Relaxed surfaces of TlSiAlGeO6 (I41/a)

Miller indices refer to the conventional cell with roughly a = 13.2 Å, c = 14.1 Å. A slab's termination, or an adsorbate's site, needn't be the most stable one. Unless it was free, the lattice is the bulk crystal's, which may come from another functional.

A (100) slab (16 Al, 16 Ge, 96 O, 16 Si and 16 Tl atoms), relaxed in r2SCAN with the first 64 atoms held:
160
Lattice="13.2301 0 0 0 14.1582 0 0 0 27.7712" pbc="T T F"
O 4.901 3.139 11.514
O 11.516 11.019 11.514
O 6.686 5.127 11.65
O 0.071 9.031 11.65
Ge 11.405 1.142 12.004
Tl 11.581 5.275 12.036
Tl 4.966 8.883 12.036
Ge 4.79 13.016 12.004
Ge 8.496 2.398 12.06
Ge 1.881 11.76 12.06
Tl 1.85 1.735 12.237
O 4.176 5.617 12.194
O 8.987 6.679 12.172
O 2.372 7.479 12.172
O 10.791 8.541 12.194
Tl 8.465 12.423 12.237
O 9.671 1.119 12.375
O 3.056 13.039 12.375
Al 5.446 1.795 12.469
O 9.114 3.96 12.474
Si 2.592 5.914 12.456
Si 9.207 8.244 12.456
O 2.499 10.198 12.474
Al 12.061 12.363 12.469
Al 8.031 5.335 12.717
Al 1.416 8.823 12.717
O 7.107 1.966 12.997
O 0.492 12.193 12.997
O 12.341 1.574 13.393
O 5.726 12.584 13.393
O 4.379 1.588 13.815
O 10.994 12.57 13.815
O 2.236 5.491 13.956
O 8.851 8.667 13.956
O 7.504 5.505 14.378
O 0.889 8.653 14.378
O 12.738 5.113 14.774
O 6.123 9.045 14.774
Al 11.814 1.744 15.055
Al 5.199 12.414 15.055
Si 4.023 1.165 15.315
O 10.731 3.119 15.298
Al 1.169 5.284 15.302
Al 7.784 8.874 15.302
O 4.116 11.039 15.298
Si 10.638 12.993 15.315
O 10.174 5.96 15.397
O 3.559 8.198 15.397
Tl 4.765 5.344 15.535
Tl 11.38 8.814 15.535
O 10.858 0.4 15.599
O 2.439 1.462 15.577
O 9.054 12.696 15.577
O 4.243 13.758 15.599
Tl 8.264 1.804 15.736
Ge 11.349 4.681 15.711
Ge 4.734 9.477 15.711
Tl 1.649 12.354 15.736
Ge 8.44 5.937 15.767
Ge 1.825 8.221 15.767
O 13.159 1.952 16.122
O 6.544 12.207 16.122
O 1.714 3.94 16.258
O 8.329 10.219 16.258
Tl 6.915 4.303 7.144
Tl 0.3 9.855 7.144
O 4.508 4.54 7.29
O 11.123 9.618 7.29
O 6.749 1.937 7.973
O 12.346 2.036 8.021
O 5.731 12.122 8.021
O 0.134 12.222 7.973
O 10.941 7.038 8.235
O 4.326 7.121 8.235
O 9.617 1.362 8.463
Tl 4.333 2.106 8.532
Si 4.053 5.515 8.456
Si 10.668 8.643 8.456
Tl 10.948 12.052 8.532
O 3.002 12.796 8.463
Al 11.573 5.566 8.728
Al 4.958 8.592 8.728
Ge 10.888 2.462 8.849
O 10.575 4.171 8.783
O 3.96 9.988 8.783
Ge 4.273 11.697 8.849
O 2.467 5.345 8.872
O 9.082 8.813 8.872
Ge 7.908 1.308 9.054
Ge 1.293 12.85 9.054
Al 0.192 1.797 9.365
O 13.114 5.387 9.419
O 6.499 8.771 9.419
Al 6.807 12.361 9.365
O 1.063 0.337 9.618
O 7.678 13.821 9.618
O 1.228 3.122 9.75
Si 1.325 4.738 9.831
O 4.941 5.091 9.755
O 11.556 9.068 9.755
Si 7.94 9.42 9.831
O 7.843 11.036 9.75
O 8.086 2.455 10.376
O 1.471 11.703 10.376
O 11.804 2.14 10.515
O 5.189 12.019 10.515
Si 5.203 4.705 11.294
Si 11.818 9.454 11.294
O 5.218 0.413 11.421
O 1.652 5.053 11.407
O 8.267 9.105 11.407
O 11.833 13.745 11.421
O 4.963 2.026 16.364
O 1.397 6.666 16.35
O 8.012 7.493 16.35
O 11.578 12.132 16.364
Si 1.412 2.374 16.477
Si 8.027 11.784 16.477
O 8.041 4.94 17.256
O 1.426 9.219 17.256
O 11.759 4.624 17.395
O 5.144 9.534 17.395
Si 5.29 2.341 17.94
Si 11.905 11.817 17.94
O 1.674 1.988 18.016
O 5.387 3.957 18.021
O 12.002 10.201 18.021
O 8.289 12.17 18.016
O 5.552 6.742 18.153
O 12.167 7.416 18.153
O 6.731 1.692 18.352
Al 6.424 5.282 18.406
Al 13.039 8.876 18.406
O 0.116 12.466 18.352
Ge 11.937 5.771 18.717
Ge 5.322 8.387 18.717
O 4.148 1.734 18.899
Ge 8.957 4.617 18.922
Ge 2.342 9.541 18.922
O 10.763 12.424 18.899
Al 8.272 1.513 19.043
O 9.27 2.909 18.988
O 2.655 11.25 18.988
Al 1.657 12.645 19.043
Tl 2.282 4.973 19.239
Tl 8.897 9.185 19.239
Si 2.562 1.564 19.315
O 10.228 5.717 19.308
O 3.613 8.441 19.308
Si 9.177 12.595 19.315
O 8.904 0.041 19.537
O 2.289 14.117 19.537
O 7.499 5.043 19.75
O 13.096 5.142 19.798
O 6.481 9.016 19.798
O 0.884 9.115 19.75
O 2.107 2.539 20.482
O 8.722 11.619 20.482
Tl 12.93 2.776 20.627
Tl 6.315 11.382 20.627

A (110) slab (16 Al, 16 Ge, 96 O, 16 Si and 16 Tl atoms), relaxed in r2SCAN with the first 84 atoms held:
160
Lattice="11.7316 0 0 -3.1883 11.2901 0 0 0 32.8392" pbc="T T F"
Ge -0.666 10.813 11.46
Tl 4.934 2.881 11.607
Tl 3.609 8.409 11.878
Ge 9.209 0.477 12.024
O 10.733 1.282 12.169
Si 1.629 4.667 12.247
O 0.401 3.634 12.292
O 1.103 6.209 12.324
Al 9.186 8.553 12.253
O -1.06 7.689 12.45
O 6.014 6.774 12.55
O 6.089 10.112 12.633
O 8.036 1.393 12.989
O -0.15 10.965 13.104
Si 0.241 7.234 13.259
O 2.765 10.697 13.312
O 2.554 4.339 13.553
O 1.222 8.455 13.616
O 8.444 8.901 13.801
Tl 9.157 4.124 13.939
Al 1.187 10.167 13.906
Ge 6.78 0.74 14.041
Ge 6.871 9.548 14.12
Tl 0.939 1.465 14.223
Al 5.731 6.728 14.256
O 5.729 2.077 14.361
O 4.074 6.296 14.546
O -0.248 6.46 14.609
O 5.813 8.39 14.85
Si 3.166 5.02 14.903
O 6.863 5.658 15.057
O 7.158 10.935 15.173
O 7.535 0.14 15.529
O 1.155 10.451 15.612
O 3.957 3.891 15.712
O 1.946 5.572 15.838
Al 5.193 2.697 15.909
O -0.342 4.196 15.869
Si 0.319 5.659 15.915
O 9.507 2.21 15.993
Ge 9.146 0.525 16.137
Tl 3.382 8.581 16.284
Tl -2.299 8.354 16.555
Ge 6.857 5.12 16.702
O 6.496 3.435 16.847
Al 10.811 2.948 16.93
Si 0.765 11.276 16.924
O 2.326 0.073 17.002
O 4.613 1.449 16.97
O 0.314 1.754 17.127
O -0.072 6.484 17.227
O 8.468 5.505 17.31
O 5.657 6 17.666
O 5.952 11.277 17.782
Si 1.106 0.625 17.937
O 7.002 8.545 17.989
O 1.331 10.476 18.23
O -2.991 10.639 18.293
O 10.274 3.568 18.478
Tl 3.333 4.18 18.616
Al 7.084 10.207 18.584
Ge 5.944 7.387 18.719
Ge 9.224 4.905 18.798
Tl 6.847 1.521 18.901
Al -0.104 6.768 18.933
O 4.371 8.035 19.039
O -0.139 8.481 19.224
O 1.718 1.306 19.287
O -1.681 6.238 19.527
Si 0.842 9.701 19.58
O 1.233 5.97 19.735
O 7.967 4.252 19.851
O 6.726 6.823 20.207
O 6.801 10.161 20.29
O 2.144 9.246 20.389
O 3.871 2.011 20.547
O -0.02 10.726 20.515
Si 2.642 0.978 20.593
Al 3.629 8.382 20.586
O 5.27 4.363 20.67
Ge 6.794 5.168 20.815
Tl 9.206 8.526 20.962
Tl -0.663 2.764 21.233
Ge 1.749 6.122 21.379
O 9.367 6.266 6.84
Tl 4.844 2.407 7.225
O 6.717 5.689 7.532
Si 8.3 5.599 7.691
O 4.603 7.216 7.795
O 0.941 11.094 7.792
O 6.897 0.405 8.011
O -1.261 8.901 8.008
Al 2.981 7.448 8.24
O 1.485 0.305 8.524
Si 5.482 6.102 8.55
Ge -0.482 10.302 8.532
O 2.67 2.95 8.646
O 2.126 6.029 8.554
O 2.492 8.989 8.666
Ge 2.407 10.728 8.73
O 4.627 4.792 8.924
O 8.704 4.752 8.967
Tl -0.609 6.772 9.025
Tl 8.047 9.656 9.049
Al 2.886 4.605 9.246
Ge 1.642 1.793 9.466
Al 7.339 1.004 9.645
O 0.081 2.457 9.701
O 7.275 2.734 9.859
O 6.108 6.797 9.877
O 0.247 10.044 10.169
O 5.853 0.218 10.293
Si 8.233 3.937 10.321
O 8.761 0.332 10.365
O 2.403 1.252 10.985
O 2.57 4.515 10.951
O 9.544 3.525 11.106
Al -0.651 2.731 11.246
O 8.179 7.57 11.207
O 7.387 4.974 11.25
Si 6.944 6.555 11.268
O -2.236 10.045 11.365
O 3.32 6.89 21.474
O 8.616 0.671 21.589
Al 4.922 2.914 21.593
O 4.636 9.365 21.632
Si 5.871 10.38 21.572
O 6.459 2.12 21.733
O 1.701 1.13 21.889
O 1.869 4.393 21.855
Si 7.77 1.708 22.518
O 7.242 5.313 22.474
O 10.15 5.427 22.546
O 0.837 6.892 22.671
O 8.728 2.911 22.98
O 6.707 10.138 22.963
O 4.19 3.188 23.138
Al 8.664 4.641 23.194
Ge 2.63 3.852 23.373
Al 1.386 1.04 23.593
Tl 4.768 7.279 23.79
Tl 1.692 10.163 23.815
O 7.3 0.893 23.873
O 11.376 0.853 23.915
Ge -1.323 6.207 24.109
O 1.601 2.695 24.194
O -1.409 7.946 24.173
O 2.787 5.34 24.315
Ge 1.566 6.633 24.307
Si 7.333 10.833 24.289
O -1.043 10.906 24.285
Al -1.897 9.487 24.6
O 9.106 5.24 24.828
O 2.345 8.034 24.831
O 0.143 5.841 25.047
O 8.212 9.719 25.044
Si 7.703 0.046 25.149
O 6.098 11.246 25.307
Tl -0.573 3.238 25.614
O 3.448 10.669 25.999

A (101) slab (16 Al, 16 Ge, 96 O, 16 Si and 16 Tl atoms), relaxed in r2SCAN with the first 90 atoms held:
160
Lattice="11.7316 0 0 4.2717 10.9263 0 0 0 33.7873" pbc="T T F"
O 9.202 6.368 11.511
Si 3.429 7.213 11.484
Al 6 2.382 11.689
O 4.292 5.883 11.878
Tl 6.57 10.499 11.893
O 10.628 4.304 12.243
Tl 12.621 10.614 12.227
Al 8.92 7.805 12.432
Si 11.491 2.974 12.637
O 5.718 3.818 12.61
O 5.918 1.014 12.805
O 14.672 7.969 12.844
O 7.263 7.831 12.952
Si 4.818 5.02 13.158
O 12.792 3.431 13.444
O 10.51 2.038 13.498
O 3.288 1.649 13.784
O 10.051 7.938 13.762
O 3.589 4.525 14.067
O 5.742 5.969 14.114
Ge 4.86 1.04 14.174
Si 6.354 7.477 14.228
O 5.134 8.562 14.239
Si 3.507 8.673 14.205
O 14.848 10.223 14.176
Al 2.546 3.154 14.286
Tl 8.123 3.549 14.357
Tl 12.345 6.188 14.497
Al 10.545 0.904 14.814
O 8.845 10.349 14.817
Ge 10.045 9.069 15.072
O 11.656 9.788 15.057
O 5.643 2.023 15.425
O 14.578 7.878 15.434
O 8.967 1.139 15.575
O 7.146 7.586 15.613
O 11.882 1.178 15.911
O 2.19 3.205 16.016
O 11.225 3.964 16.345
Ge 12.412 10.752 16.34
O 8.917 5.492 16.468
Ge 12.398 2.665 16.631
O 9.685 8.322 16.59
Al 8.381 7.138 16.737
Tl 4.127 5.058 16.921
Tl 6.521 10.222 16.867
Al 13.999 8.142 17.05
Ge 5.711 1.689 17.156
O 12.695 6.958 17.197
O 13.462 9.787 17.319
O 6.884 0.39 17.442
Ge 9.968 4.528 17.448
O 4.187 1.149 17.771
O 6.227 3.175 17.876
O 9.141 3.215 18.212
O 3.502 7.694 18.175
O 12.466 2.331 18.362
O 7.802 7.402 18.354
O 10.724 5.492 18.73
Ge 12.334 6.211 18.715
Al 7.564 3.449 18.974
O 13.534 4.931 18.971
Tl 10.035 9.091 19.29
Tl 9.985 0.804 19.43
Al 3.831 1.2 19.501
O 5.514 6.718 19.548
Ge 1.516 3.313 19.614
O 7.531 5.057 19.612
Si 7.141 6.607 19.583
Si 4.294 7.803 19.559
O 4.906 9.311 19.674
O 7.059 10.754 19.721
O 3.089 2.705 20.003
O 12.329 7.341 20.025
O 5.316 0.922 20.343
O 7.598 2.316 20.289
Si 5.831 10.26 20.629
O 3.386 7.449 20.836
O 7.708 7.311 20.943
O 12.19 3.339 20.982
O 0.659 0.535 21.177
Si 6.618 1.38 21.15
Al 13.46 7.475 21.355
O 7.48 0.05 21.544
Tl 9.759 4.666 21.56
Tl 4.078 4.781 21.894
O 6.357 9.397 21.909
Al 12.108 1.972 22.098
Si 7.219 8.067 22.304
O 13.178 8.912 22.276
Tl 5.587 6.213 6.014
O 6.686 4.322 6.354
Al 6.63 3.046 7.389
O 5.303 1.943 7.573
Tl 10.83 4.267 7.602
O 3.773 5.708 7.789
O 12.825 6.867 8.088
Ge 2.811 7.039 8.104
O 15.064 8.669 8.133
O 7.847 2.575 8.483
O 9.087 8.608 8.596
O 6.089 8.821 8.583
O 12.042 2.543 8.719
Ge 7.607 9.47 8.733
O 3.491 0.241 8.909
Ge 5.063 1.136 9.066
Al 4.478 9.269 9.308
Tl 2.49 3.758 9.521
O 10.544 10.851 9.485
O 0.232 0.018 9.732
Si 11.479 1.565 9.848
Al 12.34 6.933 9.775
O 9.831 1.559 9.924
Si 8.605 2.627 9.895
O 9.197 4.145 10.023
O 11.31 5.588 10.044
Ge 10.141 9.218 9.969
O 11.604 8.421 10.286
O 4.831 2.216 10.385
O 13.931 6.789 10.516
O 4.371 8.262 10.708
Si 10.063 5.147 10.971
O 7.642 2.292 11.137
O 11.997 2.14 11.317
O 8.988 9.183 11.273
O 6.111 2.213 22.47
O 13.392 6.097 22.514
O 10.466 2.061 22.65
Si 12.317 10.133 22.816
O 6.277 7.018 23.079
O 8.449 8.491 23.271
O 1.545 2.137 23.402
O 10.776 6.859 23.501
O 11.07 9.692 23.743
O 8.911 0.209 23.764
Ge 12.239 6.062 23.818
Si 9.503 1.727 23.892
Si 6.63 2.788 23.94
O 8.277 2.794 23.863
Al 10.039 8.347 24.012
O 6.144 4.335 24.055
Tl 3.886 0.595 24.266
O 11.836 4.429 24.302
Al 6.17 6.011 24.479
Ge 1.313 3.218 24.722
O 2.885 4.112 24.878
O 6.066 1.81 25.069
Ge 3.041 5.81 25.054
O 4.559 6.459 25.205
O 13.293 6.671 25.191
O 10.261 1.779 25.304
O 7.315 6.611 25.654
Ge 7.837 8.241 25.683
O 9.555 8.413 25.7
O 6.875 9.572 25.999
Tl 7.278 0.087 26.185
O 1.073 2.411 26.214
Al 11.478 1.308 26.399
O 11.423 0.031 27.434
Tl 5.061 9.067 27.774

A (112) slab (16 Al, 16 Ge, 96 O, 16 Si and 16 Tl atoms), relaxed in r2SCAN with the first 55 atoms held:
160
Lattice="11.7316 0 0 0 18.7101 0 0 0 25.5569" pbc="T T F"
O 8.171 8.805 10.727
Tl 0.113 11.552 10.743
Tl 5.937 6.874 10.798
Si 5.083 3.161 10.866
O 0.738 8.647 11.031
Ge 11.112 16.411 11.019
O 6.385 3.97 11.321
O 8.913 5.228 11.288
O 7.055 11.414 11.354
O 3.277 9.782 11.487
O 0.953 16.091 11.667
O 11.242 1.57 12.022
Tl 1.715 4.542 12.041
Al 7.591 9.866 11.974
Al 1.695 14.543 12.015
Tl 7.623 18.575 11.986
O 4.102 2.804 12.087
O 5.463 15.906 12.113
Tl 1.942 0.135 12.213
Al 7.87 4.167 12.185
Al 1.973 8.844 12.225
Tl 7.85 14.168 12.158
O 10.054 17.14 12.177
O 8.612 2.619 12.533
O 6.288 8.928 12.712
O 2.51 7.297 12.845
O 0.652 13.482 12.911
O 3.18 14.74 12.879
Ge 10.184 2.299 13.18
O 8.827 10.063 13.169
Si 4.482 15.55 13.333
Tl 3.627 11.836 13.402
O 4.817 5.924 13.53
Tl 9.451 7.158 13.457
O 1.394 9.905 13.473
O 7.514 5.105 13.64
O 10.23 12.222 13.617
O 10.967 3.787 13.744
Al 4.137 2.514 13.799
O 10.254 14.84 13.793
Al 9.972 16.546 13.839
Si 11.155 13.528 13.944
O 4.169 0.808 14.083
O 3.993 16.9 14.108
Ge 3.561 6.977 14.182
O 2.56 3.108 14.329
Si 9.618 10.872 14.298
O 8.315 16.837 14.271
Ge 5.99 4.96 14.445
Ge 5.927 9.073 14.397
O 5.344 14.615 14.358
O 9.898 1.246 14.567
O 5.474 3.315 14.597
O 4.316 8.465 14.782
O 10.838 9.937 14.849
Tl 6.85 2.927 6.477
O 7.584 5.373 7.024
O 4.818 3.465 7.287
Ge 2.593 11.696 7.402
O 11.486 15.119 7.666
O 6.474 17.622 7.673
O 0.744 0.532 7.891
Tl 1.757 16.279 7.895
O 2.322 2.903 8.043
O 3.034 5.411 7.963
Si 8.478 6.115 8.004
O 8.532 15.404 7.95
O 3.413 13.1 8.107
Si 3.643 3.915 8.214
O 9.376 18.009 8.172
O 6.193 0.239 8.259
O 8.27 7.652 8.376
O 8.61 10.295 8.549
Ge 10.09 14.713 8.514
Ge 7.969 16.966 8.513
Si 1.949 1.445 8.642
Al 2.526 6.851 8.607
Al 8.404 11.972 8.577
O 9.751 12.974 8.577
Ge 10.889 0.059 8.722
O 3.377 0.624 8.691
O 9.688 5.441 8.787
O 0.89 7.249 8.761
O 6.804 12.5 8.811
O 2.47 10.594 8.851
Si 4.881 0.447 9.325
O 10.322 1.545 9.347
O 3.624 7.971 9.277
O 10.483 8.697 9.335
Si 8.876 8.898 9.284
O 5.264 10.154 9.456
O 4.521 15.231 9.542
Ge 3.66 13.758 9.724
O 4.138 4.017 9.822
Ge 3.612 9.648 9.792
O 11.618 17.593 9.805
Si 11.683 7.795 9.949
O 1.358 1.735 10.132
O 5.454 1.771 10.074
Ge 5.926 11.667 10.06
O 7.26 16.642 10.1
Si 10.202 5.228 10.344
O 10.224 15.077 10.287
O 4.777 17.938 10.341
Al 11.444 2.269 10.441
Al 5.498 16.37 10.432
O 11.172 3.975 10.47
O 2.098 13.751 10.496
O 4.621 12.629 10.713
O 11.049 6.542 10.767
O 0.165 6.034 14.699
O 6.225 18.114 14.725
Si 4.631 18.203 14.838
Si 0.738 9.909 14.947
O 6.022 10.639 15.104
O 7.115 7.953 15.153
O 10.842 17.476 15.207
Ge 11.27 4.524 15.273
O 1.409 0.711 15.429
O 8.688 11.27 15.503
O 0.007 13.525 15.466
Si 7.32 17.196 15.49
O 2.739 6.341 15.613
O 1.249 11.244 15.719
Al 9.584 0.109 15.813
Ge 1.849 2.5 15.778
O 1.186 8.619 15.758
Tl 2.05 15.466 15.841
Si 5.838 14.515 15.916
Al 1.052 6.93 15.952
O 6.313 5.434 16.126
O 6.79 13.264 16.07
O 9.81 4.783 16.212
O 6.626 15.928 16.225
Tl 7.792 2.998 16.272
O 0.533 3.49 16.295
Al 7.102 11.526 16.262
O 4.149 18.159 16.373
Ge 0.228 18.376 16.352
O 8.131 18.191 16.464
Si 0.578 12.461 16.614
Ge 6.9 7.085 16.68
Al 2.734 0.24 16.848
O 4.458 14.383 16.794
O 10.691 0.522 17.112
O 2.84 1.966 17.113
Al 10.037 6.264 17.113
Al 3.628 12.925 17.245
O 1.93 13.242 17.186
O 11.682 6.596 17.295
O 8.506 6.931 17.38
O 4.404 11.485 17.438
O 1.502 17.78 17.375
O 11.191 12.061 17.637
O 5.676 7.603 17.731
Tl 3.64 9.41 17.77
Tl 9.627 9.982 17.833
O 7.661 11.289 17.892
Tl 4.009 5.911 17.958
Tl 8.872 13.295 18.211
